Relaxed structures: amorphous SiO2/HfO2 with an oxide layer of 50% Ce and 50% La

Each slab has the added oxide between SiO2 below and HfO2 above. Learned potentials melted, quenched and relaxed it. DFT then relaxed only its middle, for up to 12 steps.

A slab (Ce4Hf24La4O110Si24), relaxed in r2SCAN:
166
Lattice="10.5 0 0 0 10.5 0 0 0 29" pbc="T T F"
O 0.797 4.043 5.049
O 8.543 4.627 5.025
O 10.306 6.548 5.047
O 1.223 1.496 5.056
O 3.434 2.932 5.341
O 5.775 4.204 5.286
O 0.224 9.252 5.385
Si 10.056 5 5.53
Si 1.808 2.898 5.665
Si 1.114 0.074 5.838
Si 7.151 4.893 5.849
O 6.842 6.506 5.881
O 2.092 7.518 5.878
Si 0.482 7.724 5.929
O 2.669 10.062 5.891
Si 4.738 3.371 6.243
O 4.549 8.046 6.187
Si 3.081 8.616 6.525
Si 5.918 7.465 6.818
O 5.706 2.26 7.014
O 0.391 0.531 7.206
O 10.038 4.964 7.161
O 1.788 3.089 7.303
O 7.397 4.171 7.296
O 6.677 8.809 7.3
O 8.363 1.619 7.391
O 4.088 4.281 7.44
O 0.072 7.45 7.505
Si 7.131 2.637 7.781
Si 9.507 0.617 8.013
O 5.611 6.534 8.111
O 2.691 8.867 8.091
O 8.942 9.605 8.118
Si 2.647 4.184 8.175
O 1.87 5.605 8.165
Si 0.286 5.98 8.185
Si 7.537 9.067 8.646
O 7.113 2.433 9.403
O 9.536 1.134 9.557
O 2.798 3.432 9.55
O 10.049 5.854 9.633
Si 6.341 6.511 9.575
O 7.316 7.822 9.621
Si 2.699 9.018 9.725
O 7.158 10.336 9.668
O 7.392 5.34 9.867
Si 7.945 1.197 10.078
O 2.711 7.45 10.235
O 1.418 9.778 10.282
O 4.064 9.695 10.419
Si 8.819 5.496 10.695
O 5.181 6.541 10.717
Si 3.211 3.581 11.071
O 4.793 3.328 11.243
O 9.057 3.968 11.237
Si 3.641 6.599 11.218
O 3.012 5.139 11.486
O 8.304 1.412 11.64
O 2.198 2.67 11.921
O 8.628 6.55 11.89
Si 4.365 10.24 11.95
La 0.648 0.474 12.024
O 5.428 0.993 12.021
Si 8.52 2.905 12.339
Si 5.495 2.553 12.481
O 2.99 0.026 12.735
O 3.476 7.262 12.698
O 6.973 3.201 12.769
O 5.254 9.106 12.806
O 10.021 9.226 13.031
O 0.683 5.447 13.072
O 9.712 2.722 13.398
La 7.984 8.01 13.525
Ce 1.322 3.752 13.695
La 1.11 7.645 13.722
O 4.673 2.857 13.834
Si 4.478 8.024 13.777
O 5.567 6.968 14.294
O 1.233 1.576 14.711
O 3.466 8.704 14.829
O 9.482 6.963 14.993
O 8.181 1.164 15.164
Ce 5.23 4.742 15.228
La 3.57 1.098 15.321
O 7.26 5.051 15.338
O 2.461 6.24 15.45
O 5.799 0.125 15.606
O 3.085 3.581 15.746
O 0.321 4.146 15.716
O 1.039 8.664 15.798
Si 6.86 1.259 16.069
Ce 10.045 1.735 16.057
Hf 9.127 5.289 16.162
O 7.848 8.57 16.19
O 6.154 2.709 16.279
Hf 2.744 7.908 16.724
O 8.69 3.354 16.818
Hf 1.95 4.803 16.789
Hf 9.803 8.314 16.807
O 0.148 6.423 17.215
O 4.599 8.306 17.182
Hf 6.297 9.218 17.235
O 10.093 10.268 17.249
O 5.208 4.948 17.409
O 7.253 0.677 17.599
O 3.8 0.831 17.571
O 7.982 5.745 17.843
Hf 6.953 3.902 17.886
O 2.89 6.235 17.926
O 0.636 1.79 18.226
O 0.846 4.556 18.542
O 1.508 8.52 18.465
O 9.536 8.02 18.922
O 6.88 8.51 18.956
Hf 0.603 10.342 19.034
O 5.931 2.674 19.099
O 3.368 3.465 19.077
Hf 4.053 1.565 19.346
O 8.383 3.07 19.304
Hf 4.102 5.253 19.288
Hf 0.688 6.628 19.263
Hf 7.781 6.901 19.54
Hf 7.435 1.283 19.586
Ce 10.479 3.152 19.743
O 6.032 5.66 19.938
O 2.298 0.529 19.999
O 9.4 0.516 20.009
O 5.712 0.401 20.064
O 9.51 5.679 20.1
O 2.349 5.831 20.191
O 0.603 1.773 21.694
O 4.11 1.769 21.689
O 7.615 1.77 21.689
O 0.613 7.025 21.703
O 4.119 7.024 21.694
O 7.614 7.022 21.698
O 0.611 4.499 21.892
O 4.114 4.496 21.88
O 7.613 4.495 21.889
O 0.609 9.744 21.895
O 4.11 9.744 21.888
O 7.613 9.742 21.89
Hf 2.36 0.361 22.177
Hf 5.862 0.358 22.171
Hf 9.359 0.362 22.178
Hf 2.364 5.615 22.178
Hf 5.864 5.613 22.177
Hf 9.361 5.614 22.184
Hf 0.61 3.026 23.279
Hf 4.112 3.026 23.271
Hf 7.61 3.022 23.275
Hf 0.611 8.278 23.288
Hf 4.112 8.275 23.281
Hf 7.611 8.274 23.285
O 2.359 1.734 23.645
O 5.862 1.73 23.64
O 9.357 1.731 23.651
O 2.365 4.175 23.7
O 5.859 4.172 23.701
O 9.359 4.173 23.708
O 2.37 6.983 23.653
O 5.862 6.98 23.654
O 9.36 6.982 23.66
O 2.361 9.426 23.709
O 5.861 9.424 23.704
O 9.359 9.425 23.712

A slab (Ce4Hf24La4O110Si24), relaxed in r2SCAN:
166
Lattice="10.5 0 0 0 10.5 0 0 0 30" pbc="T T F"
O 4.267 8.167 5.432
O 5.078 5.465 5.486
O 4.216 2.88 5.56
O 3.462 0.288 5.675
O 9.48 2.924 5.872
O 6.843 3.628 5.924
O 1.594 2.156 5.954
Si 5.203 6.975 6.111
O 1.657 8.867 6.071
Si 3.172 1.799 6.231
Si 5.261 3.991 6.185
O 6.788 7.422 6.213
Si 3.259 9.254 6.182
O 10.28 0.239 6.307
O 8.656 5.58 6.395
O 9.494 8.159 6.443
Si 0.085 1.847 6.503
Si 8.335 3.964 6.499
Si 0.212 9.227 6.794
Si 8.275 7.118 6.875
O 4.516 6.729 7.551
O 3.427 1.845 7.842
O 4.916 3.97 7.798
O 3.715 9.208 7.753
O 0.013 2.103 8.105
O 8.313 3.641 8.08
O 0.502 9.185 8.413
O 8.092 7.309 8.495
Si 3.869 7.798 8.55
Si 4.4 2.756 8.771
Si 9.313 2.744 8.973
O 2.362 7.375 8.978
O 5.733 1.923 9.166
Si 1.024 8.157 9.541
O 8.29 1.569 9.591
O 5.051 8.23 9.655
O 3.669 3.421 10.004
O 10.218 7.286 9.985
Si 8.601 7.433 10.006
Si 6.808 1.517 10.326
O 9.78 3.566 10.299
O 7.837 8.834 10.301
Si 6.215 8.977 10.555
O 6.128 0.054 10.717
O 1.495 8.875 10.917
O 1.486 2.748 11.214
O 7.985 6.439 11.15
Si 3.044 2.98 11.407
O 3.16 6.932 11.567
O 6.833 2.313 11.728
Si 0.159 3.567 11.666
O 5.564 5.665 11.795
O 3.748 1.641 11.972
O 6.079 8.193 12.001
Si 2.341 8.23 12.128
O 0.498 5.09 12.178
Si 6.779 6.691 12.225
O 3.293 4.306 12.32
Si 4.019 5.746 12.274
O 3.413 9.383 12.589
Si 3.402 0.497 13.103
O 10.257 2.966 13.137
O 1.433 7.732 13.393
O 1.872 0.748 13.537
O 4.024 6.268 13.813
O 7.152 6.771 13.778
La 6.504 2.248 13.945
O 4.717 0.491 14.06
Ce 0.599 4.817 14.291
La 5.078 8.484 14.443
O 5.285 4.016 14.452
O 10.111 9.099 14.825
Si 1.001 8.27 14.902
Ce 0.335 0.927 15.068
O 9.14 4.994 15.143
Si 4.375 5.183 15.059
O 8.877 1.807 15.332
O 2.842 4.624 15.361
O 2.249 9.099 15.466
O 7.055 9.195 15.493
O 0.613 6.93 15.803
La 8.387 7.359 15.754
O 2.532 1.33 16.019
O 0.538 3.198 16.008
O 5.059 6.29 16.032
O 6.961 3.122 16.603
Hf 9.001 3.47 16.551
O 4.561 9.073 16.562
O 0.638 0.01 17.15
Ce 2.637 3.116 17.054
Hf 2.88 10.118 17.207
O 4.612 3.902 17.38
Ce 6.363 10.15 17.364
O 4.646 1.044 17.616
O 9.755 5.286 17.762
Si 6.13 3.675 17.88
Hf 0.708 6.687 18.043
O 8.333 0.39 18.104
O 6.916 8.152 18.147
O 2.33 5.334 18.17
La 4.712 6.897 18.248
O 1.904 8.327 18.275
O 8.871 3.055 18.486
O 6.798 5.076 18.463
O 9.559 8.063 18.569
O 2.481 1.311 18.735
Hf 10.098 10.033 18.757
O 4.029 9.366 18.949
O 6.15 2.735 19.266
Hf 4.523 1.208 19.633
O 6.261 0.262 19.741
Hf 9.651 4.575 19.712
O 10.056 1.334 19.811
Hf 7.997 1.517 19.849
O 4.545 4.97 19.853
O 0.656 6.073 19.945
Hf 7.782 8.107 19.989
O 0.878 3.53 20.084
Hf 2.504 4.928 20.213
Hf 2.58 8.744 20.224
O 0.981 9.933 20.261
Hf 1.45 1.539 20.445
O 6.066 7.04 20.364
Hf 6.394 5.122 20.492
O 8.516 6.283 20.594
O 8.584 9.914 20.616
O 3.308 2.895 20.711
O 3.149 6.853 20.723
O 8.363 3.391 20.843
O 3.364 0.035 20.916
O 2.084 1.447 22.417
O 7.333 1.444 22.418
O 2.084 4.945 22.419
O 7.331 4.946 22.419
O 2.083 8.446 22.417
O 7.334 8.442 22.417
O 4.611 1.446 22.618
O 9.864 1.443 22.617
O 4.611 4.949 22.618
O 9.861 4.941 22.618
O 4.612 8.447 22.616
O 9.862 8.444 22.615
Hf 3.501 3.197 22.902
Hf 8.75 3.192 22.903
Hf 3.5 6.698 22.903
Hf 8.751 6.693 22.902
Hf 3.501 10.195 22.902
Hf 8.752 10.194 22.902
Hf 0.84 1.442 24.005
Hf 6.086 1.444 24.005
Hf 0.837 4.941 24.005
Hf 6.086 4.946 24.006
Hf 0.836 8.442 24.004
Hf 6.089 8.444 24.004
O 2.135 3.193 24.375
O 4.941 3.198 24.43
O 7.381 3.194 24.374
O 10.194 3.191 24.43
O 2.135 6.696 24.376
O 4.944 6.698 24.429
O 7.385 6.697 24.377
O 10.194 6.692 24.427
O 2.135 10.194 24.375
O 4.943 10.195 24.429
O 7.384 10.197 24.374
O 10.194 10.192 24.429

A slab (Ce4Hf24La4O110Si24), relaxed in r2SCAN:
166
Lattice="10.5 0 0 0 10.5 0 0 0 30" pbc="T T F"
O 6.141 0.869 5.423
O 4.824 8.987 5.544
O 6.362 3.542 5.65
O 5.346 5.989 5.601
O 8.602 1.873 5.71
O 3.577 0.885 6.043
Si 7.016 2.098 6.05
Si 4.957 0.007 6.151
O 0.947 1.643 6.184
O 10.083 3.88 6.173
O 9.335 6.486 6.234
Si 5.143 7.518 6.211
O 1.465 5.712 6.277
Si 9.977 2.309 6.519
Si 5.979 4.816 6.58
Si 10.425 5.354 6.729
O 6.708 7.78 6.691
O 1.809 9.721 6.836
Si 2.174 0.802 6.864
Si 7.979 6.825 7.109
O 3.753 7.246 7.074
O 7.331 5.355 7.299
Si 2.366 6.455 7.428
O 6.782 2.084 7.663
O 5.356 10.391 7.749
O 5.014 4.557 7.86
O 1.222 7.476 7.973
O 9.706 1.882 8.065
Si 1.21 9.049 8.183
O 10.347 5.186 8.345
O 8.545 7.534 8.429
Si 6.513 0.741 8.52
O 2.41 1.189 8.46
O 10.334 9.829 8.459
O 7.905 10.429 8.538
O 2.702 5.34 8.555
Si 9.359 0.531 8.899
Si 4.13 4.897 9.176
O 1.956 9.442 9.607
Si 2.492 0.463 9.875
O 4.305 6.389 9.915
O 5.929 0.98 9.976
Si 10.465 5.533 9.958
Si 8.259 7.163 10.022
O 5.4 8.845 10.04
O 6.725 6.637 10.245
O 4.478 3.831 10.286
O 8.857 5.657 10.339
O 9.773 0.702 10.464
O 0.58 6.882 10.58
Si 5.328 7.353 10.621
O 3.724 0.093 10.836
O 1.921 1.691 10.756
O 0.459 4.25 10.832
Si 5.287 10.268 10.832
O 7.873 2.262 11.079
O 8.583 8.283 11.121
La 6.66 4.07 11.199
Si 9.038 1.427 11.753
O 5.22 7.388 12.249
La 0.234 8.538 12.196
Si 2.494 1.785 12.257
O 5.94 10.135 12.251
Si 0.45 3.795 12.376
O 9.98 2.506 12.582
O 8.812 0.218 12.803
O 4.012 1.778 12.81
O 1.976 3.252 12.758
O 1.666 0.547 12.929
O 7.255 4.005 13.345
Ce 7.408 9.092 13.367
O 0.245 4.779 13.623
Si 4.606 6.9 13.705
O 4.804 5.295 13.81
O 3.015 7.099 13.93
O 9.247 8.19 13.908
Si 4.363 1.546 14.404
O 5.808 0.885 14.545
Si 1.616 0.333 14.568
O 1.234 9.267 14.631
Ce 2.492 4.856 14.719
O 5.451 7.739 14.821
Hf 6.209 4.125 14.932
O 3.18 0.586 15.023
O 4.353 3.024 15.096
O 0.528 1.327 15.196
La 9.656 3.086 15.413
O 7.398 9.355 15.552
O 7.339 2.712 15.872
O 7.043 5.618 15.866
Hf 6.787 0.758 16.303
O 1.003 4.291 16.288
O 3.23 5.672 16.345
La 3.062 8.33 16.333
Ce 10.067 8.987 16.314
Hf 6.924 7.468 16.486
O 0.922 7.282 16.591
O 8.704 0.541 16.921
O 5.212 10.368 17.15
O 1.573 9.974 17.196
O 8.733 7.736 17.256
Hf 1.539 5.57 17.826
O 5.991 7.433 18.148
O 2.795 7.095 18.412
O 6.734 1.735 18.522
O 10.262 1.923 18.683
O 10.352 5.83 18.802
O 3.265 1.325 18.852
O 10.005 9.725 18.941
Hf 1.351 0.392 18.962
Hf 8.563 0.604 18.959
Hf 5.151 0.358 19.074
O 1.75 4.037 19.367
O 7.089 9.794 19.472
O 4.953 3.937 19.76
O 8.436 4.035 19.93
Ce 10.19 7.643 19.882
Hf 6.435 7.927 20.049
O 4.651 9.204 19.962
O 1.802 9.341 20.044
Hf 10.275 3.255 20.15
Hf 3.285 2.907 20.163
Hf 6.71 3.086 20.191
Hf 3.147 7.843 20.217
O 8.235 7.081 20.584
O 5.053 1.609 20.716
O 8.463 1.636 20.69
O 1.389 1.777 20.686
O 1.478 6.739 20.748
O 4.891 6.793 20.715
O 3.162 2.849 22.316
O 6.67 2.846 22.314
O 10.168 2.847 22.318
O 3.162 8.098 22.312
O 6.67 8.097 22.31
O 10.167 8.096 22.313
O 3.17 0.323 22.506
O 6.671 0.321 22.508
O 10.171 0.32 22.507
O 3.17 5.572 22.507
O 6.672 5.57 22.502
O 10.173 5.568 22.508
Hf 1.42 1.441 22.8
Hf 4.921 1.438 22.799
Hf 8.422 1.438 22.8
Hf 1.42 6.689 22.799
Hf 4.922 6.688 22.794
Hf 8.422 6.687 22.795
Hf 3.17 4.106 23.899
Hf 6.672 4.104 23.895
Hf 10.171 4.103 23.901
Hf 3.169 9.355 23.897
Hf 6.671 9.351 23.895
Hf 10.17 9.351 23.897
O 1.421 0.004 24.326
O 4.92 0.002 24.325
O 8.421 0.001 24.327
O 1.419 2.813 24.272
O 4.919 2.814 24.267
O 8.421 2.811 24.27
O 1.423 5.255 24.329
O 4.923 5.254 24.322
O 8.419 5.253 24.324
O 1.418 8.063 24.268
O 4.92 8.062 24.262
O 8.42 8.059 24.265

A slab (Ce4Hf24La4O110Si24), relaxed in r2SCAN:
166
Lattice="10.5 0 0 0 10.5 0 0 0 30" pbc="T T F"
O 1.266 4.502 5.484
O 0.423 7.21 5.592
O 9.204 5.132 5.661
O 2.024 1.841 5.809
O 6.231 4.824 5.849
O 7.524 7.031 5.917
O 1.295 9.807 5.877
Si 0.225 5.643 6.048
O 9.134 9.117 6.032
O 6.347 9.361 5.998
O 3.734 3.728 6.193
Si 2.143 3.384 6.313
Si 7.704 5.474 6.255
Si 0.193 8.676 6.317
O 3.873 10.435 6.401
Si 2.305 0.413 6.543
Si 7.675 8.526 6.479
Si 4.957 4.532 6.877
Si 5.14 9.681 7.074
O 4.251 5.845 7.516
O 0.579 5.734 7.642
O 7.866 5.01 7.804
O 4.654 8.32 7.813
O 1.551 3.405 7.855
O 0.396 8.59 7.909
O 2.048 0.667 8.126
O 5.615 3.677 8.094
O 7.579 8.41 8.104
O 5.914 10.472 8.275
O 7.849 2.363 8.543
Si 7.139 3.821 8.623
Si 4.088 7.032 8.603
O 10.171 0.973 8.849
Si 1.022 4.642 8.767
O 2.556 7.418 8.953
Si 7.001 9.549 9.099
Si 1.189 8.236 9.257
Si 1.149 0.623 9.414
Si 8.809 1.494 9.517
O 10.188 4.147 9.661
O 4.999 6.466 9.805
O 8.034 0.078 9.852
O 2.129 4.974 9.922
O 6.966 4.452 10.118
O 0.183 7.341 10.121
O 1.341 9.641 10.061
O 6.346 8.828 10.382
O 1.662 1.694 10.479
Si 5.82 5.418 10.751
O 9.113 2.248 10.904
Si 9.68 3.886 11.28
O 4.778 4.574 11.609
O 9.644 5.554 11.693
O 6.612 6.514 11.702
Si 10.487 6.949 11.676
Si 6.026 8.084 11.772
Si 1.435 2.024 12.042
Ce 2.702 4.935 12.046
O 0.599 3.459 12.09
O 4.458 8.044 12.12
O 1.447 6.647 12.335
O 8.441 3.831 12.547
O 9.54 7.959 12.501
O 0.668 0.786 12.748
O 2.837 2.507 12.691
La 8.684 10.276 12.82
O 6.785 8.716 13.048
O 6.959 1.697 13.381
La 8.092 6.123 13.705
Si 8.073 2.815 13.771
La 4.634 1.544 14.135
O 3.6 5.883 14.056
O 3.05 10.004 14.066
O 9.351 1.937 14.322
Ce 4.217 8.21 14.29
O 9.533 9.727 14.798
Ce 1.164 0.314 14.897
O 4.844 3.642 14.859
O 7.878 3.908 14.996
Si 4.588 5.192 15.184
O 5.863 6.213 15.285
O 2.705 1.838 15.525
O 8.91 6.84 15.696
O 5.305 9.671 15.735
O 0.673 3.923 16.189
O 3.328 8.043 16.239
O 0.887 8.739 16.283
Hf 9.353 8.605 16.424
Ce 9.283 2.769 16.467
O 3.701 5.101 16.61
O 0.286 1.025 16.72
Hf 2.41 3.392 16.727
O 7.594 1.492 16.863
O 7.406 8.664 16.908
Si 5.848 9.052 17.103
Si 2.151 8.45 17.209
La 7.447 6.219 17.692
O 5.31 7.703 17.951
O 9.587 7.33 18.245
O 2.147 2.154 18.292
O 2.078 7.188 18.272
O 2.174 9.681 18.309
O 9.363 4.612 18.386
O 9.35 9.884 18.429
O 5.873 10.09 18.403
O 5.643 4.86 18.506
O 2.211 4.702 18.618
Hf 7.681 0.698 18.66
O 9.408 1.929 18.692
Hf 3.955 5.94 18.657
Hf 0.643 0.825 18.821
Hf 0.439 5.931 18.921
O 7.249 2.281 19.795
O 7.407 7.583 19.797
O 4.2 2.361 20.026
Hf 9.204 8.541 20.013
Hf 5.668 8.747 20.048
Hf 2.437 3.226 20.1
Hf 9.205 3.442 20.091
Hf 5.754 3.593 20.114
O 4.002 7.427 20.075
Hf 2.314 8.65 20.158
O 0.659 2.212 20.345
O 0.513 7.423 20.323
O 0.361 4.766 20.538
O 3.959 4.861 20.496
O 0.601 9.998 20.465
O 7.549 10.019 20.501
O 7.582 4.674 20.583
O 3.965 9.877 20.587
O 2.264 3.6 22.186
O 5.767 3.591 22.19
O 9.264 3.595 22.187
O 2.259 8.846 22.186
O 5.765 8.842 22.192
O 9.255 8.845 22.19
O 2.264 0.87 22.388
O 5.764 0.867 22.395
O 9.262 0.871 22.39
O 2.262 6.122 22.372
O 5.761 6.116 22.38
O 9.259 6.12 22.376
Hf 0.51 5.005 22.664
Hf 4.01 5.003 22.67
Hf 7.511 5.001 22.67
Hf 0.511 10.256 22.676
Hf 4.012 10.256 22.682
Hf 7.513 10.253 22.683
Hf 2.264 2.342 23.772
Hf 5.766 2.338 23.777
Hf 9.266 2.341 23.774
Hf 2.26 7.586 23.766
Hf 5.762 7.583 23.77
Hf 9.26 7.584 23.769
O 0.513 3.631 24.138
O 4.011 3.629 24.142
O 7.516 3.628 24.145
O 0.507 8.875 24.141
O 4.007 8.874 24.144
O 7.509 8.872 24.15
O 0.515 1.19 24.203
O 4.013 1.19 24.209
O 7.515 1.188 24.211
O 0.512 6.435 24.192
O 4.008 6.434 24.196
O 7.511 6.432 24.197

A slab (Ce4Hf24La4O110Si24), relaxed in r2SCAN:
166
Lattice="10.5 0 0 0 10.5 0 0 0 30" pbc="T T F"
O 4.432 2.27 5.419
O 1.666 3.479 5.536
O 6.175 0.134 5.704
O 7.003 2.709 5.837
O 9.395 3.806 5.763
Si 5.783 1.675 6.146
O 8.606 9.774 6.088
Si 3.135 2.977 6.152
O 7.207 5.324 6.379
O 6.801 7.912 6.361
O 0.163 8.031 6.411
Si 0.353 3.848 6.487
Si 7.929 3.869 6.489
Si 7.053 9.508 6.53
O 0.58 0.2 6.644
O 3.737 4.37 6.717
Si 10.016 9.482 6.827
O 2.503 6.864 6.864
O 0.433 5.36 7.104
O 2.725 1.775 7.157
Si 6.63 6.561 7.266
Si 0.928 6.899 7.317
Si 3.577 5.791 7.463
Si 1.262 1.297 7.647
O 0.365 2.667 7.634
O 5.041 6.431 7.554
O 5.627 1.62 7.78
O 8.175 3.65 8.076
O 6.676 9.743 8.103
O 9.646 9.429 8.395
O 7.392 6.573 8.71
Si 6.426 0.661 8.838
O 2.892 5.455 8.894
O 0.65 7.372 8.872
O 1.536 0.612 9.076
O 7.923 1.244 9.101
Si 8.117 2.809 9.45
Si 10.308 8.556 9.589
O 0.735 4.502 9.75
O 5.641 0.281 10.203
Si 2.172 5.016 10.229
Si 8.025 6.72 10.208
O 9.458 2.832 10.318
O 9.023 7.99 10.391
O 6.989 3.325 10.497
Si 1.57 0.225 10.646
O 8.899 5.415 10.593
O 0.671 9.354 10.673
O 3.079 3.785 10.819
Si 10.034 4.259 10.768
O 4.72 8.285 10.779
O 3.114 10.366 10.981
Si 4.607 9.876 11.134
O 4.915 5.596 11.171
O 1.875 6.081 11.424
O 6.957 7.146 11.356
O 1.016 1.279 11.679
Si 5.344 7.071 11.705
Si 4.235 4.276 11.825
Si 6.853 3.05 12.125
O 5.233 3.09 12.237
O 0.048 4.105 12.295
O 7.506 1.605 12.501
Ce 7.416 9.917 12.607
O 5.252 10.072 12.62
O 7.461 4.261 13.056
O 3.472 4.76 13.173
O 5.08 7.316 13.246
Ce 1.034 5.758 13.374
O 0.56 7.826 13.506
O 9.479 10.129 13.485
La 0.123 1.906 13.619
Si 0.122 9.192 14.206
O 9.557 5.591 14.282
O 1.37 10.216 14.388
Si 8.323 4.496 14.463
O 7.183 9.188 14.479
Si 3.559 4.258 14.725
O 8.86 3.016 14.853
O 1.963 3.799 14.851
O 4.6 3.087 15.009
La 4.784 8.522 15.175
O 3.916 5.63 15.526
O 7.588 5.104 15.798
O 10.153 8.948 15.787
O 5.867 0.21 16.2
O 0.158 1.546 16.24
O 2.805 1.275 16.279
Ce 8.036 10.169 16.404
Hf 1.445 10.352 16.473
Hf 4.775 1.831 16.632
O 2.799 8.857 16.745
Hf 1.471 3.042 16.786
O 0.136 4.488 16.807
O 5.862 7.512 16.886
Ce 5.432 5.228 17.116
La 9.572 6.636 17.093
O 6.192 3.174 17.191
La 8.628 3.264 17.429
O 3.397 3.592 17.391
O 8.137 8.623 17.751
O 8.178 1.024 18.068
O 3.947 6.571 18.426
O 0.928 9.972 18.402
O 7.461 6.056 18.487
O 0.96 7.04 18.502
O 4.387 1.308 18.612
O 1.434 2.279 18.704
Hf 2.603 8.335 18.74
Hf 6.425 8.056 18.836
O 4.601 8.908 19.012
O 9.82 4.818 19.236
Hf 3.411 3.038 19.354
O 5.019 4.282 19.48
O 7.827 3.289 19.744
O 6.691 9.88 19.825
Hf 1.103 0.718 20.02
Hf 7.763 1.193 20.082
Hf 0.784 5.878 20.142
Hf 4.619 0.088 20.206
O 2.44 4.608 20.161
Hf 8.073 5.243 20.214
O 2.643 9.803 20.196
Hf 4.187 5.882 20.256
O 9.72 1.336 20.624
O 6.097 6.839 20.573
O 2.533 7.123 20.663
O 2.783 1.711 20.764
O 5.934 1.651 20.779
O 9.517 6.757 20.759
O 0.855 0.433 22.346
O 4.357 0.437 22.346
O 7.863 0.433 22.347
O 0.854 5.683 22.347
O 4.353 5.686 22.345
O 7.863 5.684 22.347
O 0.855 2.961 22.542
O 4.352 2.964 22.539
O 7.852 2.962 22.544
O 0.851 8.211 22.546
O 4.351 8.213 22.542
O 7.849 8.21 22.545
Hf 2.603 1.85 22.829
Hf 9.603 1.848 22.83
Hf 6.101 1.852 22.831
Hf 2.6 7.101 22.831
Hf 6.1 7.1 22.833
Hf 9.601 7.098 22.833
Hf 0.854 4.435 23.931
Hf 4.352 4.436 23.93
Hf 7.855 4.435 23.931
Hf 0.852 9.686 23.932
Hf 4.352 9.686 23.931
Hf 7.852 9.685 23.931
O 2.602 0.481 24.302
O 6.104 0.48 24.301
O 9.604 0.478 24.304
O 2.602 5.731 24.304
O 6.103 5.729 24.302
O 9.605 5.729 24.306
O 2.604 3.289 24.356
O 6.1 3.29 24.355
O 9.604 3.289 24.354
O 2.603 8.54 24.357
O 6.098 8.539 24.359
O 9.6 8.538 24.356
